Relaxed structures from a DFT study of Si2H6 adsorbed on Si-terminated C54-TiSi2(111) precovered with 3.7 N(CH3)2 per nm²

They can include metastable forms and reference structures, such as a clean host or a free molecule. Learned potentials proposed many of the starting structures, and made any amorphous part.

A slab (C10H36N5Si50Ti24), relaxed in rev-vdW-DF2 with the first 30 atoms held:
125
Lattice="11.8869 0 0 -3.2621 11.4608 0 0 0 27.5" pbc="T T F"
Si 0.07 2.651 6
Si 6.014 2.651 6
Si 2.945 6.471 6
Si 8.889 6.471 6
Si -0.123 10.292 6
Si 5.82 10.292 6
Si 3.042 1.896 6.934
Si 8.986 1.896 6.934
Si -0.026 5.716 6.934
Si 5.917 5.716 6.934
Si 2.849 9.536 6.934
Si 8.792 9.536 6.934
Ti 5.072 0.384 7.256
Ti 11.016 0.384 7.256
Ti 2.004 4.204 7.256
Ti 7.947 4.204 7.256
Ti -1.065 8.024 7.256
Ti 4.879 8.024 7.256
Ti -0.968 3.448 8.19
Ti 4.975 3.448 8.19
Ti 1.907 7.269 8.19
Ti 7.85 7.269 8.19
Ti -1.162 11.089 8.19
Ti 4.782 11.089 8.19
Si 1.062 1.936 8.512
Si 7.005 1.936 8.512
Si 3.937 5.757 8.512
Si 9.88 5.757 8.512
Si 0.868 9.577 8.512
Si 6.812 9.577 8.512
Si 3.999 1.212 9.449
Si 6.856 5.024 9.445
Si 3.796 8.838 9.446
Si 9.929 1.201 9.453
Si 0.916 5.014 9.453
Si -2.151 8.849 9.454
Si 2.924 3.457 9.742
Si 8.866 3.456 9.72
Si -0.143 7.265 9.703
Si 5.797 7.279 9.741
Si 2.734 11.094 9.71
Si 8.663 11.099 9.736
Si -0.226 10.341 10.536
Si -0.049 2.727 10.571
Si 5.904 2.702 10.585
Si 2.84 6.544 10.562
Si 8.764 6.51 10.572
Si 5.7 10.365 10.562
Ti 1.995 1.176 11.128
Ti 7.938 1.197 11.135
Ti 4.865 5.003 11.122
Ti 1.802 8.826 11.094
Ti 7.729 8.805 11.114
Ti -1.078 5.031 11.151
Ti 4.987 0.416 11.873
Ti 7.819 4.194 11.895
Ti -1.161 8.029 11.868
Ti 10.913 0.391 12.002
Ti 1.922 4.192 12.01
Ti 4.772 8.027 12.002
Si 3.996 2.7 12.197
Si 9.874 2.759 12.231
Si 6.842 6.51 12.204
Si 0.874 6.563 12.187
Si -2.256 10.315 12.151
Si 3.735 10.396 12.207
Si 0.312 2.374 12.922
Si 3.185 6.185 12.915
Si 6.056 10.009 12.908
Si 0.06 10.218 12.895
Si 9.123 6.329 13.112
Si 6.276 2.487 13.18
N 1.161 3.428 14.128
N 3.939 7.315 14.112
N 6.912 11.055 14.115
H 2.299 8.665 14.219
H 8.591 0.99 14.331
H -0.421 4.831 14.32
H 8.367 9.533 14.444
H 2.619 1.915 14.467
H 5.451 5.887 14.532
H -0.656 7.419 14.654
C 9.381 0.524 14.932
H 4.797 0.74 14.881
N 6.327 2.183 14.91
C 0.364 4.369 14.932
N 9.339 6.503 14.853
C 3.075 8.238 14.868
C 2.135 2.743 15.002
C 4.907 6.697 15.036
C 7.883 10.36 14.983
H 7.947 3.477 15.218
H 10.036 1.317 15.334
H 2.916 3.455 15.322
H 1.02 5.164 15.328
H 3.682 9.067 15.274
H 8.665 11.07 15.309
H 7.496 5.657 15.374
C -1.45 7.273 15.406
H 5.636 7.455 15.372
C 5.47 1.241 15.596
H 2.587 7.712 15.711
H -1.782 8.277 15.741
C 7.21 2.905 15.801
H -0.112 3.847 15.785
C 8.331 6.189 15.844
H 5.651 11.452 15.784
H 1.629 2.34 15.901
H 4.39 6.283 15.924
H 7.374 9.953 15.878
H -0.53 10.736 15.878
H 6.064 0.455 16.108
H -1.009 6.758 16.283
H 7.935 7.107 16.325
H 4.852 1.742 16.368
H 7.759 2.21 16.467
H 6.653 3.609 16.453
H 8.747 5.549 16.648
H 0.451 9.06 17.342
Si -0.28 10.364 17.306
H 0.585 11.406 17.937
H 8.745 9.099 18.037
H 0.199 0.038 18.351
Si -2.289 10.23 18.51
H -2.007 10.03 19.963

A slab (C10H36N5Si50Ti24), relaxed in rev-vdW-DF2 with the first 30 atoms held:
125
Lattice="11.8869 0 0 -3.2621 11.4608 0 0 0 27.5" pbc="T T F"
Si 0.07 2.651 6
Si 6.014 2.651 6
Si 2.945 6.471 6
Si 8.889 6.471 6
Si -0.123 10.292 6
Si 5.82 10.292 6
Si 3.042 1.896 6.934
Si 8.986 1.896 6.934
Si -0.026 5.716 6.934
Si 5.917 5.716 6.934
Si 2.849 9.536 6.934
Si 8.792 9.536 6.934
Ti 5.072 0.384 7.256
Ti 11.016 0.384 7.256
Ti 2.004 4.204 7.256
Ti 7.947 4.204 7.256
Ti -1.065 8.024 7.256
Ti 4.879 8.024 7.256
Ti -0.968 3.448 8.19
Ti 4.975 3.448 8.19
Ti 1.907 7.269 8.19
Ti 7.85 7.269 8.19
Ti -1.162 11.089 8.19
Ti 4.782 11.089 8.19
Si 1.062 1.936 8.512
Si 7.005 1.936 8.512
Si 3.937 5.757 8.512
Si 9.88 5.757 8.512
Si 0.868 9.577 8.512
Si 6.812 9.577 8.512
Si 3.999 1.213 9.45
Si 6.856 5.024 9.445
Si 3.796 8.838 9.446
Si 9.929 1.201 9.453
Si 0.916 5.014 9.453
Si -2.151 8.849 9.454
Si 2.923 3.457 9.74
Si 8.866 3.457 9.721
Si -0.143 7.265 9.704
Si 5.797 7.279 9.741
Si 2.735 11.094 9.711
Si 8.663 11.099 9.736
Si -0.224 10.342 10.537
Si -0.05 2.726 10.572
Si 5.905 2.702 10.585
Si 2.839 6.544 10.561
Si 8.764 6.509 10.573
Si 5.7 10.365 10.564
Ti 1.994 1.176 11.126
Ti 7.938 1.197 11.135
Ti 4.865 5.002 11.119
Ti 1.803 8.827 11.096
Ti 7.73 8.805 11.114
Ti -1.077 5.031 11.152
Ti 4.986 0.415 11.874
Ti 7.817 4.194 11.897
Ti -1.162 8.028 11.869
Ti 10.912 0.392 12.002
Ti 1.921 4.193 12.006
Ti 4.774 8.027 12.001
Si -2.256 10.316 12.149
Si 3.994 2.699 12.194
Si 9.874 2.76 12.233
Si 6.842 6.51 12.202
Si 0.875 6.564 12.189
Si 3.737 10.396 12.21
Si 0.313 2.375 12.922
Si 3.189 6.182 12.911
Si 6.06 10.007 12.91
Si 0.059 10.215 12.897
Si 9.118 6.337 13.117
Si 6.269 2.491 13.185
N 1.164 3.434 14.122
N 3.951 7.308 14.108
N 6.913 11.057 14.115
H 2.314 8.66 14.22
H 8.584 0.986 14.327
H -0.42 4.834 14.316
H 2.623 1.922 14.468
H 5.458 5.872 14.524
H 8.374 9.543 14.45
H -0.666 7.431 14.652
C 9.376 0.525 14.93
H 4.821 0.695 14.864
N 6.308 2.182 14.914
C 0.368 4.376 14.926
N 9.333 6.51 14.859
C 3.089 8.228 14.867
C 2.143 2.757 14.997
C 4.918 6.684 15.03
C 7.89 10.373 14.984
H 7.91 3.495 15.233
H 10.027 1.323 15.329
H 2.929 3.47 15.304
H 1.023 5.175 15.317
H 3.697 9.054 15.278
H 8.671 11.088 15.301
H 7.492 5.663 15.388
C -1.448 7.267 15.413
H 5.649 7.439 15.366
C 5.496 1.188 15.582
H 2.601 7.697 15.707
C 7.186 2.903 15.812
H -0.104 3.856 15.783
H -1.775 8.262 15.78
H 5.65 11.453 15.784
H 1.643 2.364 15.902
C 8.335 6.184 15.855
H 4.4 6.27 15.917
H 0.545 9.835 15.906
H 7.389 9.973 15.887
H 6.127 0.401 16.045
H -0.993 6.729 16.268
H 4.882 1.638 16.389
H 7.951 7.097 16.356
H 7.75 2.207 16.463
H 6.623 3.589 16.479
H 8.757 5.528 16.644
Si 0.51 9.747 17.399
H 1.56 0.571 17.686
H 0.628 8.313 17.806
H -2.652 9.81 17.882
H 1.681 10.488 17.957
Si -1.478 10.661 18.241
H -1.412 10.763 19.73

A slab (C10H36N5Si50Ti24), relaxed in rev-vdW-DF2 with the first 30 atoms held:
125
Lattice="11.8869 0 0 -3.2621 11.4608 0 0 0 27.5" pbc="T T F"
Si 0.07 2.651 6
Si 6.014 2.651 6
Si 2.945 6.471 6
Si 8.889 6.471 6
Si -0.123 10.292 6
Si 5.82 10.292 6
Si 3.042 1.896 6.934
Si 8.986 1.896 6.934
Si -0.026 5.716 6.934
Si 5.917 5.716 6.934
Si 2.849 9.536 6.934
Si 8.792 9.536 6.934
Ti 5.072 0.384 7.256
Ti 11.016 0.384 7.256
Ti 2.004 4.204 7.256
Ti 7.947 4.204 7.256
Ti -1.065 8.024 7.256
Ti 4.879 8.024 7.256
Ti -0.968 3.448 8.19
Ti 4.975 3.448 8.19
Ti 1.907 7.269 8.19
Ti 7.85 7.269 8.19
Ti -1.162 11.089 8.19
Ti 4.782 11.089 8.19
Si 1.062 1.936 8.512
Si 7.005 1.936 8.512
Si 3.937 5.757 8.512
Si 9.88 5.757 8.512
Si 0.868 9.577 8.512
Si 6.812 9.577 8.512
Si 3.995 1.223 9.443
Si 9.903 1.214 9.432
Si 0.908 5.024 9.456
Si 6.85 5.026 9.453
Si -2.158 8.85 9.451
Si 3.795 8.855 9.463
Si 2.915 3.463 9.726
Si 8.866 3.466 9.737
Si -0.141 7.281 9.705
Si 5.789 7.281 9.725
Si 2.728 11.106 9.738
Si 8.663 11.103 9.733
Si -0.054 2.722 10.54
Si 2.83 6.541 10.542
Si 5.719 10.349 10.526
Si 5.91 2.694 10.595
Si 8.77 6.497 10.558
Si -0.211 10.36 10.557
Ti 1.998 1.196 11.1
Ti 4.84 5.001 11.106
Ti 7.744 8.786 11.127
Ti 7.948 1.182 11.177
Ti -1.085 5.008 11.19
Ti 1.803 8.834 11.178
Ti 4.911 0.402 11.9
Ti 7.807 4.191 11.916
Ti -1.197 8.014 11.86
Ti 10.997 0.395 12.033
Ti 1.939 4.261 11.978
Ti 4.799 8.063 11.98
Si 6.799 6.51 12.142
Si 3.953 2.711 12.156
Si 9.852 2.739 12.236
Si 0.833 6.575 12.162
Si -2.129 10.322 12.161
Si 3.654 10.407 12.246
Si 0.315 2.484 12.885
Si 3.117 6.357 12.916
Si 5.972 10.245 12.861
Si 9.033 6.397 13.104
Si 0.127 10.01 13.148
Si 6.179 2.558 13.224
H 8.724 11.042 13.376
N 1.17 3.519 14.1
N 4.148 7.28 14.104
H -0.382 4.952 14.308
H 5.336 5.528 14.301
H 2.663 2.047 14.43
H 2.88 8.95 14.485
Si 10.9 0.197 14.749
H 0.916 7.652 14.724
H 8.844 8.71 14.687
H 4.808 0.639 14.786
C 0.388 4.46 14.916
C 5.038 6.405 14.89
N 9.118 6.635 14.853
N 0.13 9.598 14.873
N 5.917 2.415 14.956
C 2.192 2.887 14.956
C 3.627 8.33 14.997
H 8.854 2.605 15.121
H 2.976 3.625 15.201
H 5.949 6.957 15.18
H 1.057 5.236 15.327
H 4.459 8.981 15.317
H 2.559 0.01 15.357
H 0.241 0.794 15.4
H 6.882 4.216 15.405
H 9.335 4.6 15.351
C 8.742 7.91 15.431
C 0.379 8.287 15.443
H 7.555 10.304 15.402
C 5.195 1.32 15.562
H -0.556 7.762 15.708
H 7.926 0.463 15.797
Si 9.154 1.317 15.806
H -0.094 3.931 15.759
C 9.202 5.575 15.837
H 4.524 6.062 15.808
H 7.692 7.91 15.791
C -0.456 10.515 15.837
H 1.737 2.515 15.892
C 6.33 3.416 15.914
H 3.172 7.878 15.896
H 5.847 0.725 16.233
H 4.344 1.687 16.168
H 9.377 8.156 16.302
H -1.392 10.112 16.267
H 5.451 3.86 16.424
H 0.991 8.376 16.361
H 8.285 5.528 16.457
H 10.051 5.742 16.53
H 6.984 2.992 16.702
H 0.242 10.709 16.675
H 9.486 1.625 17.24

A slab (C10H36N5Si50Ti24), relaxed in rev-vdW-DF2 with the first 30 atoms held:
125
Lattice="11.8869 0 0 -3.2621 11.4608 0 0 0 27.5" pbc="T T F"
Si 0.07 2.651 6
Si 6.014 2.651 6
Si 2.945 6.471 6
Si 8.889 6.471 6
Si -0.123 10.292 6
Si 5.82 10.292 6
Si 3.042 1.896 6.934
Si 8.986 1.896 6.934
Si -0.026 5.716 6.934
Si 5.917 5.716 6.934
Si 2.849 9.536 6.934
Si 8.792 9.536 6.934
Ti 5.072 0.384 7.256
Ti 11.016 0.384 7.256
Ti 2.004 4.204 7.256
Ti 7.947 4.204 7.256
Ti -1.065 8.024 7.256
Ti 4.879 8.024 7.256
Ti -0.968 3.448 8.19
Ti 4.975 3.448 8.19
Ti 1.907 7.269 8.19
Ti 7.85 7.269 8.19
Ti -1.162 11.089 8.19
Ti 4.782 11.089 8.19
Si 1.062 1.936 8.512
Si 7.005 1.936 8.512
Si 3.937 5.757 8.512
Si 9.88 5.757 8.512
Si 0.868 9.577 8.512
Si 6.812 9.577 8.512
Si 3.999 1.212 9.45
Si 6.856 5.025 9.445
Si 3.796 8.838 9.446
Si 9.929 1.201 9.453
Si 0.916 5.015 9.453
Si -2.151 8.85 9.454
Si 2.924 3.457 9.742
Si 8.866 3.457 9.719
Si -0.143 7.265 9.703
Si 5.798 7.28 9.742
Si 2.734 11.094 9.71
Si 8.663 11.099 9.736
Si -0.226 10.341 10.536
Si -0.049 2.727 10.571
Si 5.904 2.703 10.584
Si 2.841 6.544 10.562
Si 8.764 6.511 10.572
Si 5.7 10.366 10.563
Ti 1.995 1.176 11.128
Ti 7.938 1.198 11.135
Ti 4.866 5.003 11.123
Ti 1.802 8.826 11.094
Ti 7.73 8.806 11.115
Ti -1.078 5.032 11.152
Ti 4.988 0.417 11.874
Ti 7.821 4.197 11.893
Ti -1.159 8.031 11.867
Ti 10.913 0.391 12.002
Ti 1.922 4.192 12.01
Ti 4.772 8.028 12.003
Si 3.996 2.7 12.197
Si 9.874 2.759 12.231
Si 6.843 6.512 12.206
Si 0.875 6.562 12.186
Si -2.255 10.316 12.152
Si 3.735 10.397 12.208
Si 0.312 2.374 12.922
Si 3.186 6.185 12.915
Si 6.056 10.011 12.909
Si 0.061 10.222 12.895
Si 9.124 6.33 13.11
Si 6.277 2.491 13.177
N 1.164 3.425 14.128
N 3.937 7.316 14.113
N 6.912 11.057 14.115
H 2.296 8.664 14.217
H 8.592 0.995 14.331
H -0.415 4.83 14.325
H 8.365 9.534 14.445
H 2.621 1.909 14.465
H 5.451 5.889 14.534
H -0.633 7.407 14.636
C 9.381 0.528 14.932
H 4.822 0.75 14.903
N 6.339 2.205 14.909
C 0.37 4.366 14.934
N 9.35 6.519 14.85
C 3.071 8.238 14.867
C 2.138 2.738 15.001
C 4.905 6.698 15.038
C 7.882 10.363 14.984
H 7.946 3.522 15.191
H 10.038 1.321 15.333
H 2.921 3.448 15.32
H 1.027 5.16 15.331
H 3.677 9.066 15.275
H 8.665 11.072 15.309
H 7.496 5.706 15.387
C -1.43 7.284 15.39
H 5.631 7.457 15.377
C 5.493 1.265 15.609
H 2.583 7.71 15.71
H -1.748 8.297 15.709
C 7.221 2.946 15.786
H -0.106 3.844 15.788
C 8.338 6.236 15.847
H 5.652 11.458 15.784
H 1.633 2.335 15.9
H 4.386 6.282 15.924
H 7.373 9.958 15.88
H -0.502 10.75 15.876
H 6.096 0.49 16.129
H -0.996 6.777 16.275
H 7.954 7.168 16.311
H 4.873 1.77 16.378
H 6.661 3.649 16.436
H 7.784 2.265 16.453
H 8.746 5.605 16.662
H 0.465 9.066 17.341
Si -0.256 10.375 17.303
H 0.616 11.411 17.936
H 8.759 9.132 18.031
H 0.231 0.071 18.346
Si -2.267 10.256 18.505
H -1.988 10.054 19.959

A slab (C10H36N5Si50Ti24), relaxed in rev-vdW-DF2 with the first 30 atoms held:
125
Lattice="11.8869 0 0 -3.2621 11.4608 0 0 0 27.5" pbc="T T F"
Si 0.07 2.651 6
Si 6.014 2.651 6
Si 2.945 6.471 6
Si 8.889 6.471 6
Si -0.123 10.292 6
Si 5.82 10.292 6
Si 3.042 1.896 6.934
Si 8.986 1.896 6.934
Si -0.026 5.716 6.934
Si 5.917 5.716 6.934
Si 2.849 9.536 6.934
Si 8.792 9.536 6.934
Ti 5.072 0.384 7.256
Ti 11.016 0.384 7.256
Ti 2.004 4.204 7.256
Ti 7.947 4.204 7.256
Ti -1.065 8.024 7.256
Ti 4.879 8.024 7.256
Ti -0.968 3.448 8.19
Ti 4.975 3.448 8.19
Ti 1.907 7.269 8.19
Ti 7.85 7.269 8.19
Ti -1.162 11.089 8.19
Ti 4.782 11.089 8.19
Si 1.062 1.936 8.512
Si 7.005 1.936 8.512
Si 3.937 5.757 8.512
Si 9.88 5.757 8.512
Si 0.868 9.577 8.512
Si 6.812 9.577 8.512
Si 3.99 1.214 9.432
Si 9.914 1.207 9.444
Si 6.858 5.035 9.45
Si 0.91 5.026 9.453
Si -2.158 8.843 9.452
Si 3.788 8.85 9.46
Si 2.918 3.461 9.724
Si 8.871 3.458 9.727
Si -0.138 7.277 9.714
Si 5.785 7.286 9.733
Si 2.727 11.108 9.72
Si 8.671 11.093 9.754
Si -0.038 2.733 10.526
Si 5.704 10.338 10.53
Si 5.899 2.703 10.584
Si 8.782 6.504 10.554
Si 2.821 6.555 10.551
Si -0.226 10.35 10.56
Ti 2.014 1.195 11.107
Ti 4.841 4.999 11.084
Ti 1.789 8.845 11.146
Ti 7.742 8.784 11.149
Ti 7.938 1.195 11.193
Ti -1.078 5.017 11.191
Ti 4.902 0.403 11.864
Ti 7.856 4.23 11.889
Ti -1.152 8.049 11.866
Ti 10.981 0.398 12.039
Ti 1.926 4.214 11.98
Ti 4.765 8.064 12.005
Si 6.758 6.501 12.134
Si 3.986 2.72 12.2
Si 9.85 2.737 12.19
Si 0.863 6.573 12.212
Si -2.154 10.322 12.216
Si 3.631 10.406 12.258
Si 0.281 2.464 12.866
Si 3.182 6.191 12.882
Si 5.938 10.283 12.878
Si 6.275 2.41 13.108
Si 8.947 6.565 13.104
Si 0.144 10.138 13.157
H -3.126 11.03 13.336
N 1.125 3.443 14.116
N 4.044 7.197 14.101
H -0.333 4.965 14.283
H 2.448 8.576 14.343
H 5.502 5.668 14.391
H 2.508 1.866 14.456
H 7.711 8.639 14.534
H 8.375 3.509 14.599
Si 10.494 0.474 14.751
N 6.467 2.651 14.835
N 8.87 6.912 14.846
C 0.388 4.431 14.914
C 3.231 8.093 14.94
H -0.931 8.189 14.928
N 0.366 9.832 14.867
C 2.037 2.697 15.001
C 4.978 6.444 14.966
H 1.847 11.303 15.064
H 10.288 1.917 15.157
H 1.094 5.17 15.336
C 8.24 8.12 15.347
H 4.583 1.924 15.39
H 2.825 3.377 15.363
C 7.581 3.415 15.36
H 5.72 7.134 15.394
H 3.873 8.866 15.385
H 9.751 5.114 15.486
H 11.711 0.076 15.56
C -0.271 8.762 15.596
H -0.146 3.935 15.746
H 7.265 4.434 15.656
C 1.214 10.662 15.696
C 5.442 2.435 15.833
H 4.424 5.962 15.795
H 2.756 7.521 15.761
H 8.964 8.828 15.79
H 4.177 11.347 15.768
H 1.486 2.287 15.868
C 9.441 6.085 15.889
H 0.48 8.063 16.018
H 7.504 7.874 16.135
H 8.018 2.921 16.25
Si 5.579 11.081 16.217
H 5.097 3.397 16.264
H 1.882 10.044 16.326
H -1.564 6.556 16.367
H -0.869 9.149 16.444
H 0.621 11.305 16.377
H 5.689 9.613 16.498
H 5.829 1.817 16.667
H 8.699 5.902 16.69
H 9.026 0.32 17.534

A slab (C10H36N5Si50Ti24), relaxed in rev-vdW-DF2 with the first 30 atoms held:
125
Lattice="11.8869 0 0 -3.2621 11.4608 0 0 0 30" pbc="T T F"
Si 0.07 2.651 6
Si 6.014 2.651 6
Si 2.945 6.471 6
Si 8.889 6.471 6
Si -0.123 10.292 6
Si 5.82 10.292 6
Si 3.042 1.896 6.934
Si 8.986 1.896 6.934
Si -0.026 5.716 6.934
Si 5.917 5.716 6.934
Si 2.849 9.536 6.934
Si 8.792 9.536 6.934
Ti 5.072 0.384 7.256
Ti 11.016 0.384 7.256
Ti 2.004 4.204 7.256
Ti 7.947 4.204 7.256
Ti -1.065 8.024 7.256
Ti 4.879 8.024 7.256
Ti -0.968 3.448 8.19
Ti 4.975 3.448 8.19
Ti 1.907 7.269 8.19
Ti 7.85 7.269 8.19
Ti -1.162 11.089 8.19
Ti 4.782 11.089 8.19
Si 1.062 1.936 8.512
Si 7.005 1.936 8.512
Si 3.937 5.757 8.512
Si 9.88 5.757 8.512
Si 0.868 9.577 8.512
Si 6.812 9.577 8.512
Si 9.925 1.201 9.444
Si 0.917 5.024 9.448
Si 6.866 5.011 9.45
Si 3.999 1.208 9.464
Si -2.149 8.84 9.454
Si 3.8 8.85 9.456
Si 2.928 3.452 9.711
Si 8.87 3.454 9.712
Si -0.149 7.282 9.744
Si 5.808 7.266 9.723
Si 2.729 11.099 9.738
Si 8.679 11.094 9.721
Si -0.067 2.679 10.576
Si 5.892 2.684 10.574
Si 2.831 6.534 10.56
Si 8.776 6.542 10.574
Si 5.705 10.346 10.576
Si -0.233 10.375 10.575
Ti 1.989 1.207 11.148
Ti 7.936 1.179 11.109
Ti -1.064 4.994 11.133
Ti 4.873 5.019 11.149
Ti 1.8 8.834 11.127
Ti 7.75 8.84 11.139
Ti 10.887 0.386 11.882
Ti 1.864 4.178 11.862
Ti 7.841 4.212 11.898
Ti 4.786 8.046 11.889
Ti 4.986 0.411 11.984
Ti -1.149 8.017 12.016
Si 3.89 2.736 12.209
Si 9.861 2.692 12.209
Si 0.954 6.525 12.216
Si 6.806 6.568 12.242
Si -2.202 10.393 12.23
Si 3.794 10.355 12.208
Si 6.237 2.579 12.95
Si 9.113 6.172 12.924
Si 0.132 10.029 12.924
Si 3.228 6.183 13.052
Si 6.088 10.144 13.148
Si 0.182 2.663 13.161
N -1.928 7.237 14.12
N 0.936 11.141 14.113
H 2.552 1.012 14.268
H 8.367 8.633 14.303
H -0.425 5.77 14.483
H 2.464 9.713 14.496
H 5.295 4.973 14.563
N 3.548 6.129 14.788
C 3.355 0.601 14.894
N 0.137 2.754 14.92
C 9.149 8.172 14.918
N 6.195 9.939 14.884
H 2.124 3.449 15.019
C -0.98 6.552 15.019
H 4.732 8.44 14.964
C 1.93 10.522 15.013
H 10 2.207 15.121
H 7.741 11.35 15.087
H 3.97 1.435 15.273
H 1.898 7.331 15.263
H -2.089 8.97 15.321
H 2.668 11.279 15.33
C 4.659 5.391 15.358
H -0.261 7.288 15.418
C 5.362 9.035 15.643
C 10.812 2.655 15.712
C 1.251 3.3 15.674
C 7.073 10.738 15.714
H 2.899 0.077 15.756
C 2.69 6.76 15.769
H 8.671 7.645 15.765
H -1.518 6.093 15.87
H 1.434 10.107 15.913
H 4.297 4.55 15.986
H 5.284 6.04 15.999
H 10.473 3.654 16.054
H 0.99 4.278 16.123
H 5.978 8.331 16.24
H 2.213 6.013 16.434
H 3.26 7.456 16.414
H 4.704 9.58 16.351
H 7.698 10.095 16.365
H 6.497 11.415 16.376
H 1.54 2.624 16.503
H 10.977 2.034 16.612
H 7.951 4.184 17.977
H 8.473 6.541 18.201
H 6.182 5.785 18.426
Si 7.606 5.437 18.715
Si 7.918 5.166 21.024
H 9.339 4.825 21.327
H 7.045 4.071 21.54
H 7.57 6.429 21.74
